Relaxed surfaces of RuIr (R-3m)

Miller indices refer to the conventional cell with roughly a = 2.7 Å, c = 26.1 Å. A slab's termination, or an adsorbate's site, needn't be the most stable one. Unless it was free, the lattice is the bulk crystal's, which may come from another functional.

A (0001) slab (2 Ir and 2 Ru atoms), relaxed in RPBE:
4
Lattice="2.7404 0 0 -1.3702 2.3732 0 0 0 20.9168" pbc="T T F"
Ir 0 0 7.242
Ru 1.37 0.791 9.408
Ru 0 0 11.508
Ir 1.37 0.791 13.674

A (0001) slab with H added as an adsorbate (1 H, 14 Ir and 14 Ru atoms), relaxed in RPBE with the first 14 atoms held:
29
Lattice="-1.3702 7.1196 0 -6.8509 2.3732 0 0 0 20.9168" pbc="T T F"
Ir 0 0 5.992
Ir -4.111 2.373 5.992
Ir -1.37 2.373 5.992
Ir -5.481 4.746 5.992
Ir -2.74 4.746 5.992
Ir -6.851 7.12 5.992
Ir -4.111 7.12 5.992
Ru -1.37 0.791 8.158
Ru -5.481 3.164 8.158
Ru -2.74 3.164 8.158
Ru -6.851 5.538 8.158
Ru -4.111 5.538 8.158
Ru -1.37 5.538 8.158
Ru -5.481 7.911 8.158
Ru -4.098 2.365 10.252
Ru -1.367 2.379 10.262
Ru -2.737 4.741 10.262
Ru -5.48 4.761 10.252
Ru -6.858 7.12 10.262
Ru -4.111 7.12 10.28
Ru -1.384 7.113 10.252
Ir -1.378 0.794 12.416
Ir -2.732 3.166 12.418
Ir -6.856 5.544 12.418
Ir -4.104 5.543 12.416
Ir -1.373 5.53 12.418
Ir -5.479 7.902 12.416
Ir -5.481 3.164 12.472
H -5.481 3.164 14.074

A (0001) slab with H added as an adsorbate (1 H, 14 Ir and 14 Ru atoms), relaxed in RPBE with the first 14 atoms held:
29
Lattice="-1.3702 7.1196 0 -6.8509 2.3732 0 0 0 20.9168" pbc="T T F"
Ir 0 0 5.992
Ir -4.111 2.373 5.992
Ir -1.37 2.373 5.992
Ir -5.481 4.746 5.992
Ir -2.74 4.746 5.992
Ir -6.851 7.12 5.992
Ir -4.111 7.12 5.992
Ru -1.37 0.791 8.158
Ru -5.481 3.164 8.158
Ru -2.74 3.164 8.158
Ru -6.851 5.538 8.158
Ru -4.111 5.538 8.158
Ru -1.37 5.538 8.158
Ru -5.481 7.911 8.158
Ru -6.85 2.375 10.256
Ru -4.108 2.372 10.258
Ru -1.373 2.372 10.258
Ru -5.481 4.746 10.258
Ru -2.742 4.746 10.256
Ru -6.85 7.118 10.256
Ru -4.11 7.123 10.258
Ir -1.345 0.774 12.445
Ir -5.497 3.174 12.414
Ir -2.739 3.195 12.445
Ir -6.834 5.546 12.414
Ir -4.111 5.519 12.414
Ir -1.37 5.538 12.411
Ir -5.508 7.897 12.445
H -2.74 1.582 13.457

A (0001) slab with H added as an adsorbate (1 H, 14 Ir and 14 Ru atoms), relaxed in RPBE with the first 14 atoms held:
29
Lattice="-1.3702 7.1196 0 -6.8509 2.3732 0 0 0 20.9168" pbc="T T F"
Ir 0 0 5.992
Ir -4.111 2.373 5.992
Ir -1.37 2.373 5.992
Ir -5.481 4.746 5.992
Ir -2.74 4.746 5.992
Ir -6.851 7.12 5.992
Ir -4.111 7.12 5.992
Ru -1.37 0.791 8.158
Ru -5.481 3.164 8.158
Ru -2.74 3.164 8.158
Ru -6.851 5.538 8.158
Ru -4.111 5.538 8.158
Ru -1.37 5.538 8.158
Ru -5.481 7.911 8.158
Ru 0 0 10.256
Ru -4.115 2.375 10.255
Ru -1.369 2.369 10.255
Ru -5.482 4.742 10.257
Ru -2.737 4.75 10.255
Ru -6.854 7.123 10.257
Ru -4.106 7.121 10.257
Ir -2.74 3.164 12.411
Ir -4.127 5.528 12.411
Ir -6.851 5.557 12.411
Ir -5.464 7.901 12.411
Ir -1.399 0.809 12.452
Ir -5.451 3.181 12.452
Ir -1.371 5.503 12.452
H 0 0 13.447
